Relaxed surfaces of Ga4Fe7Al20 (Pm-3)

Miller indices refer to the conventional cell with roughly a = 7.6 Å. A slab's termination, or an adsorbate's site, needn't be the most stable one. Unless it was free, the lattice is the bulk crystal's, which may come from another functional.

A (100) slab (40 Al, 14 Fe and 8 Ga atoms), relaxed in PBEsol with the first 25 atoms held:
62
Lattice="7.5584 0 0 0 7.5584 0 0 0 29.1319" pbc="T T F"
Fe 0 3.779 11.638
Al 2.349 0 11.763
Al 5.209 0 11.763
Ga 0 0 13.133
Fe 3.779 1.495 13.133
Al 1.37 2.349 13.133
Al 6.188 2.349 13.133
Ga 3.779 3.779 13.133
Al 1.37 5.209 13.133
Al 6.188 5.209 13.133
Fe 3.779 6.063 13.133
Al 2.349 0 14.503
Al 5.209 0 14.503
Fe 0 3.779 14.628
Al 0 1.37 15.482
Al 0 6.188 15.482
Al 2.428 2.428 15.561
Al 5.13 2.428 15.561
Al 2.428 5.13 15.561
Al 5.13 5.13 15.561
Fe 1.495 0 16.912
Ga 3.779 0 16.912
Fe 6.063 0 16.912
Ga 0 3.779 16.912
Fe 3.779 3.779 16.912
Fe 0 3.779 7.277
Al 0 1.342 7.926
Al 0 6.217 7.926
Al 2.24 2.417 8.041
Al 5.319 2.417 8.041
Al 2.24 5.141 8.041
Al 5.319 5.141 8.041
Ga 3.779 0 9.033
Fe 3.779 3.779 9.201
Fe 1.488 0 9.365
Fe 6.071 0 9.365
Ga 0 3.779 9.441
Al 2.441 2.415 10.686
Al 5.118 2.415 10.686
Al 2.441 5.144 10.686
Al 5.118 5.144 10.686
Al 0 1.371 10.771
Al 0 6.188 10.771
Al 0 1.38 18.347
Al 2.448 2.435 18.278
Al 5.11 2.435 18.278
Al 2.448 5.123 18.278
Al 5.11 5.123 18.278
Al 0 6.179 18.347
Al 2.331 0 19.196
Al 5.228 0 19.196
Fe 0 3.779 19.321
Fe 3.779 1.499 20.454
Fe 3.779 6.06 20.454
Al 1.433 2.298 20.714
Al 6.126 2.298 20.714
Al 1.433 5.26 20.714
Al 6.126 5.26 20.714
Ga 3.779 3.779 20.818
Ga 0 0 21.29
Al 2.459 0 21.824
Al 5.099 0 21.824

A (100) slab (80 Al, 28 Fe and 16 Ga atoms), relaxed in PBEsol with the first 50 atoms held:
124
Lattice="7.5584 0 0 0 15.1167 0 0 0 29.2567" pbc="T T F"
Fe 3.779 0 11.638
Fe 3.779 7.558 11.638
Al 0 2.349 11.763
Al 0 5.209 11.763
Al 0 9.908 11.763
Al 0 12.768 11.763
Ga 0 0 13.133
Al 2.349 1.37 13.133
Al 5.209 1.37 13.133
Fe 1.495 3.779 13.133
Ga 3.779 3.779 13.133
Fe 6.063 3.779 13.133
Al 2.349 6.188 13.133
Al 5.209 6.188 13.133
Ga 0 7.558 13.133
Al 2.349 8.929 13.133
Al 5.209 8.929 13.133
Fe 1.495 11.338 13.133
Ga 3.779 11.338 13.133
Fe 6.063 11.338 13.133
Al 2.349 13.746 13.133
Al 5.209 13.746 13.133
Al 0 2.349 14.503
Al 0 5.209 14.503
Al 0 9.908 14.503
Al 0 12.768 14.503
Fe 3.779 0 14.628
Fe 3.779 7.558 14.628
Al 1.37 0 15.482
Al 6.188 0 15.482
Al 1.37 7.558 15.482
Al 6.188 7.558 15.482
Al 2.428 2.428 15.561
Al 5.13 2.428 15.561
Al 2.428 5.13 15.561
Al 5.13 5.13 15.561
Al 2.428 9.986 15.561
Al 5.13 9.986 15.561
Al 2.428 12.689 15.561
Al 5.13 12.689 15.561
Ga 3.779 0 16.912
Fe 0 1.495 16.912
Ga 0 3.779 16.912
Fe 3.779 3.779 16.912
Fe 0 6.063 16.912
Ga 3.779 7.558 16.912
Fe 0 9.054 16.912
Ga 0 11.338 16.912
Fe 3.779 11.338 16.912
Fe 0 13.621 16.912
Fe 3.779 0 7.291
Al 1.347 0 7.948
Al 6.211 0 7.948
Al 2.465 2.224 7.974
Al 5.093 2.224 7.974
Al 2.465 12.893 7.974
Al 5.093 12.893 7.974
Al 1.363 7.558 8.053
Al 6.196 7.558 8.053
Al 2.118 5.13 8.212
Al 5.441 5.13 8.212
Al 2.118 9.987 8.212
Al 5.441 9.987 8.212
Ga 0 3.701 9.123
Ga 0 11.416 9.123
Fe 3.779 3.842 9.194
Ga 3.779 7.558 9.163
Fe 3.779 11.274 9.194
Ga 3.779 0 9.449
Fe 0 1.466 9.401
Fe 0 6.036 9.357
Fe 0 9.08 9.357
Fe 0 13.651 9.401
Al 2.412 2.431 10.653
Al 5.146 2.431 10.653
Al 2.412 12.686 10.653
Al 5.146 12.686 10.653
Al 1.373 0 10.795
Al 6.185 0 10.795
Al 2.453 5.115 10.776
Al 5.105 5.115 10.776
Al 1.405 7.558 10.781
Al 6.153 7.558 10.781
Al 2.453 10.002 10.776
Al 5.105 10.002 10.776
Al 1.383 0 18.349
Al 6.176 0 18.349
Al 2.43 2.469 18.281
Al 5.128 2.469 18.281
Al 2.458 5.137 18.315
Al 5.1 5.137 18.315
Al 1.389 7.558 18.348
Al 6.169 7.558 18.348
Al 2.458 9.979 18.315
Al 5.1 9.979 18.315
Al 2.43 12.648 18.281
Al 5.128 12.648 18.281
Al 0 2.335 19.192
Al 0 5.233 19.208
Fe 3.779 7.558 19.187
Al 0 9.884 19.208
Al 0 12.782 19.192
Fe 3.779 0 19.326
Fe 1.492 3.783 20.446
Fe 6.067 3.783 20.446
Fe 1.492 11.334 20.446
Fe 6.067 11.334 20.446
Al 2.298 1.439 20.71
Al 5.261 1.439 20.71
Al 2.298 13.678 20.71
Al 5.261 13.678 20.71
Ga 3.779 3.79 20.843
Al 2.346 6.139 20.797
Al 5.213 6.139 20.797
Al 2.346 8.977 20.797
Al 5.213 8.977 20.797
Ga 3.779 11.327 20.843
Ga 0 0 21.269
Ga 0 7.558 21.718
Al 0 2.458 21.817
Al 0 12.659 21.817
Al 0 5.077 21.861
Al 0 10.04 21.861
Fe 3.779 7.558 21.989

A (210) slab (80 Al, 28 Fe and 16 Ga atoms), relaxed in PBEsol with the first 50 atoms held:
124
Lattice="7.5584 0 0 0 16.901 0 0 0 28.0111" pbc="T T F"
Fe 0 3.733 11.294
Al 0 8.249 11.729
Al 2.428 16.778 11.711
Al 5.13 16.778 11.711
Al 1.37 5.71 11.904
Al 6.188 5.71 11.904
Fe 3.779 14.19 11.963
Ga 0 1.69 12.315
Fe 3.779 1.69 12.315
Fe 1.495 10.141 12.315
Ga 3.779 10.141 12.315
Fe 6.063 10.141 12.315
Fe 3.779 6.092 12.668
Al 1.37 14.571 12.727
Al 6.188 14.571 12.727
Al 2.428 3.503 12.92
Al 5.13 3.503 12.92
Al 0 12.033 12.902
Fe 0 16.548 13.337
Al 2.349 7.986 13.393
Al 5.209 7.986 13.393
Al 0 4.046 13.83
Al 2.428 12.435 13.883
Al 5.13 12.435 13.883
Ga 0 6.76 14.006
Ga 3.779 15.211 14.006
Al 2.428 1.086 14.128
Al 5.13 1.086 14.128
Al 0 9.474 14.181
Al 2.349 5.535 14.618
Al 5.209 5.535 14.618
Fe 0 13.873 14.674
Al 0 1.488 15.109
Al 2.428 10.018 15.091
Al 5.13 10.018 15.091
Fe 3.779 7.429 15.343
Al 1.37 15.85 15.285
Al 6.188 15.85 15.285
Fe 1.495 3.38 15.696
Ga 3.779 3.38 15.696
Fe 6.063 3.38 15.696
Ga 0 11.831 15.696
Fe 3.779 11.831 15.696
Fe 3.779 16.232 16.048
Al 1.37 7.811 16.107
Al 6.188 7.811 16.107
Al 0 5.272 16.282
Al 2.428 13.644 16.3
Al 5.13 13.644 16.3
Fe 0 9.788 16.717
Ga 0 3.197 7.059
Al 0 0.614 7.263
Al 2.026 9.381 7.359
Al 5.532 9.381 7.359
Al 2.359 2.115 7.838
Al 5.199 2.115 7.838
Fe 0 10.494 8.103
Al 1.447 12.452 8.41
Al 6.111 12.452 8.41
Al 0 15.134 8.444
Al 2.417 6.521 8.468
Al 5.142 6.521 8.468
Fe 3.779 3.932 8.688
Fe 3.779 8.464 8.73
Ga 0 8.288 8.771
Ga 3.779 16.881 8.78
Fe 1.484 0.124 9.096
Fe 6.075 0.124 9.096
Al 1.336 4.36 9.276
Al 6.223 4.36 9.276
Fe 3.779 12.667 9.422
Al 0 1.941 9.65
Al 2.474 10.356 9.664
Al 5.084 10.356 9.664
Al 2.408 14.723 9.79
Al 5.151 14.723 9.79
Fe 0 6.362 9.974
Al 2.45 2.278 10.481
Al 5.108 2.278 10.481
Al 0 10.769 10.464
Ga 0 13.539 10.569
Ga 3.779 4.966 10.687
Al 2.421 7.896 10.719
Al 5.137 7.896 10.719
Al 0 16.228 10.872
Al 2.323 12.355 11.272
Al 5.235 12.355 11.272
Al 2.324 1.157 16.747
Al 5.235 1.157 16.747
Al 0 14.206 17.138
Al 2.428 5.698 17.32
Al 5.13 5.698 17.32
Ga 3.779 8.531 17.327
Ga 0 16.873 17.399
Al 0 2.71 17.517
Al 2.437 11.226 17.511
Al 5.121 11.226 17.511
Fe 0 7.162 18.006
Al 2.396 15.685 18.214
Al 5.162 15.685 18.214
Al 2.406 3.237 18.295
Al 5.152 3.237 18.295
Al 0 11.551 18.359
Fe 3.779 0.847 18.636
Al 1.367 9.108 18.706
Al 6.191 9.108 18.706
Fe 1.478 13.38 18.883
Fe 6.08 13.38 18.883
Ga 3.779 13.477 19.124
Ga 0 5.254 19.187
Fe 3.779 5.011 19.325
Fe 3.779 9.505 19.35
Al 1.398 1.058 19.564
Al 6.16 1.058 19.564
Al 2.447 7.011 19.644
Al 5.112 7.011 19.644
Al 0 15.281 19.594
Fe 0 3.051 19.861
Al 2.34 11.354 20.142
Al 5.219 11.354 20.142
Ga 3.779 2.261 20.507
Al 1.917 4.212 20.68
Al 5.641 4.212 20.68
Al 0 12.738 20.671

A (110) slab (40 Al, 14 Fe and 8 Ga atoms), relaxed in PBEsol with the first 23 atoms held:
62
Lattice="7.5584 0 0 0 10.6891 0 0 0 24.1099" pbc="T T F"
Al 2.349 4.376 9.95
Al 5.209 4.376 9.95
Fe 3.779 6.402 10.038
Al 1.37 7.006 10.642
Al 6.188 7.006 10.642
Fe 0 9.074 10.596
Al 2.428 0 10.892
Al 5.13 0 10.892
Al 0 4.652 11.611
Al 0 0.692 11.695
Fe 1.495 2.672 11.653
Ga 3.779 2.672 11.653
Fe 6.063 2.672 11.653
Ga 3.779 8.017 11.653
Al 2.428 5.345 12.415
Al 5.13 5.345 12.415
Fe 0 6.96 12.711
Al 1.37 9.028 12.664
Al 6.188 9.028 12.664
Fe 3.779 9.632 13.268
Al 2.349 0.969 13.356
Al 5.209 0.969 13.356
Al 0 2.63 13.633
Al 2.046 0.421 7.147
Al 5.512 0.421 7.147
Al 1.502 3.582 7.223
Al 6.056 3.582 7.223
Fe 0 1.714 7.54
Al 2.362 6.178 7.965
Al 5.196 6.178 7.965
Fe 3.779 4.182 8.071
Al 0 7.817 8.264
Fe 3.779 0.009 8.786
Ga 0 5.299 8.839
Al 2.428 8.746 8.934
Al 5.13 8.746 8.934
Ga 0 10.585 8.895
Al 2.453 1.988 9.108
Al 5.105 1.988 9.108
Al 0 2.709 9.701
Al 2.389 3.414 14.322
Al 5.17 3.414 14.322
Al 2.435 7.3 14.342
Al 5.123 7.3 14.342
Fe 3.779 5.334 14.417
Ga 0 5.383 14.369
Ga 0 10.687 14.368
Al 0 8.037 14.845
Fe 3.779 1.21 15.28
Al 2.419 9.793 15.542
Al 5.14 9.793 15.542
Fe 0 3.662 15.844
Al 1.396 1.651 16.096
Al 6.163 1.651 16.096
Al 2.228 5.298 16.265
Al 5.331 5.298 16.265
Fe 1.478 7.737 16.616
Fe 6.08 7.737 16.616
Ga 3.779 3.09 16.753
Ga 3.779 7.635 16.928
Al 0 9.659 16.94
Al 0 5.94 17.162

A (201) slab (80 Al, 28 Fe and 16 Ga atoms), relaxed in PBEsol with the first 45 atoms held:
124
Lattice="7.5584 0 0 0 16.901 0 0 0 27.459" pbc="T T F"
Al 0 6.936 11.474
Fe 3.779 12.183 11.472
Fe 0 9.472 11.788
Al 2.428 7.846 12.018
Al 5.13 7.846 12.018
Fe 1.495 5.07 12.14
Ga 3.779 5.07 12.14
Fe 6.063 5.07 12.14
Ga 0 13.521 12.14
Al 2.428 2.294 12.263
Al 5.13 2.294 12.263
Fe 0 0.669 12.493
Al 0 3.205 12.806
Fe 3.779 14.858 12.809
Al 2.428 10.263 13.226
Al 5.13 10.263 13.226
Al 1.37 15.622 13.191
Al 6.188 15.622 13.191
Al 2.349 12.908 13.366
Al 5.209 12.908 13.366
Al 0 11.244 13.629
Ga 3.779 0 13.83
Ga 0 8.451 13.83
Fe 3.779 8.451 13.83
Al 0 5.657 14.032
Al 2.349 3.993 14.295
Al 5.209 3.993 14.295
Al 2.428 6.638 14.435
Al 5.13 6.638 14.435
Al 1.37 1.279 14.47
Al 6.188 1.279 14.47
Fe 3.779 2.043 14.852
Al 0 13.696 14.854
Fe 0 16.232 15.168
Al 2.428 14.607 15.398
Al 5.13 14.607 15.398
Ga 0 3.38 15.521
Fe 1.495 11.831 15.521
Ga 3.779 11.831 15.521
Fe 6.063 11.831 15.521
Al 2.428 9.055 15.643
Al 5.13 9.055 15.643
Fe 0 7.429 15.873
Fe 3.779 4.718 16.189
Al 0 9.965 16.187
Fe 3.714 11.9 7.034
Ga 3.792 3.046 7.414
Al 7.36 9.055 7.402
Al 2.289 13.796 7.487
Al 5.188 7.222 7.566
Al 2.395 7.256 7.592
Al 1.429 4.593 7.667
Al 6.159 4.593 7.672
Al 1.684 11.158 7.742
Ga 5.919 11.5 7.674
Al 3.931 9.647 7.752
Al 0.012 0.144 7.961
Fe 3.785 5.301 8.275
Fe 0.02 2.77 8.488
Al 2.207 1.146 8.604
Al 5.361 1.15 8.571
Ga 0.019 6.741 8.565
Ga 3.798 15.696 8.705
Fe 1.493 15.458 8.927
Fe 6.07 15.494 9.005
Fe 7.514 10.781 9.153
Al 3.975 12.482 9.181
Al 7.55 13.408 9.182
Fe 3.78 8.013 9.568
Al 1.405 8.908 9.712
Al 6.115 8.909 9.774
Al 2.415 3.523 9.869
Al 5.167 3.518 9.866
Al 2.319 6.13 10.034
Al 5.236 6.128 10.034
Al 0.008 4.48 10.256
Ga 0.014 1.629 10.435
Fe 3.791 1.676 10.366
Ga 3.753 10.059 10.603
Al 2.363 14.102 10.804
Al 0.025 15.79 10.755
Al 1.404 11.469 10.941
Al 5.209 14.157 10.866
Al 6.152 11.474 10.99
Al 2.46 16.748 11.048
Al 5.186 16.796 11.025
Al 2.451 0.174 16.579
Al 5.113 0.172 16.581
Al 1.377 5.47 16.65
Al 2.369 2.783 16.733
Al 5.19 2.781 16.733
Al 6.18 5.47 16.651
Al 0.001 1.089 16.937
Ga 3.778 6.762 17.159
Ga 0.004 15.246 17.222
Fe 3.78 15.256 17.297
Al 0.001 12.456 17.401
Al 2.349 10.801 17.647
Al 5.21 10.8 17.648
Al 1.346 8.089 17.82
Al 6.212 8.088 17.819
Al 2.424 13.484 18.016
Al 5.136 13.483 18.013
Fe 3.779 8.766 18.207
Al 0.002 3.518 18.39
Fe 7.557 6.096 18.618
Fe 1.496 1.637 18.696
Fe 6.065 1.637 18.696
Al 2.437 4.228 18.952
Al 5.126 4.224 18.953
Ga -0.001 10.189 19.043
Al 2.329 16.087 18.977
Al 5.233 16.083 18.978
Ga 3.781 1.652 19.094
Fe -0.001 14.138 19.189
Fe 3.779 11.509 19.439
Al 0.001 16.821 19.61
Al 5.162 6.85 19.815
Al 2.404 6.855 19.815
Al 1.406 12.258 20.044
Al 6.151 12.258 20.045
Al 2.373 9.621 20.106
Al 5.185 9.619 20.107
Al 0.002 7.938 20.34
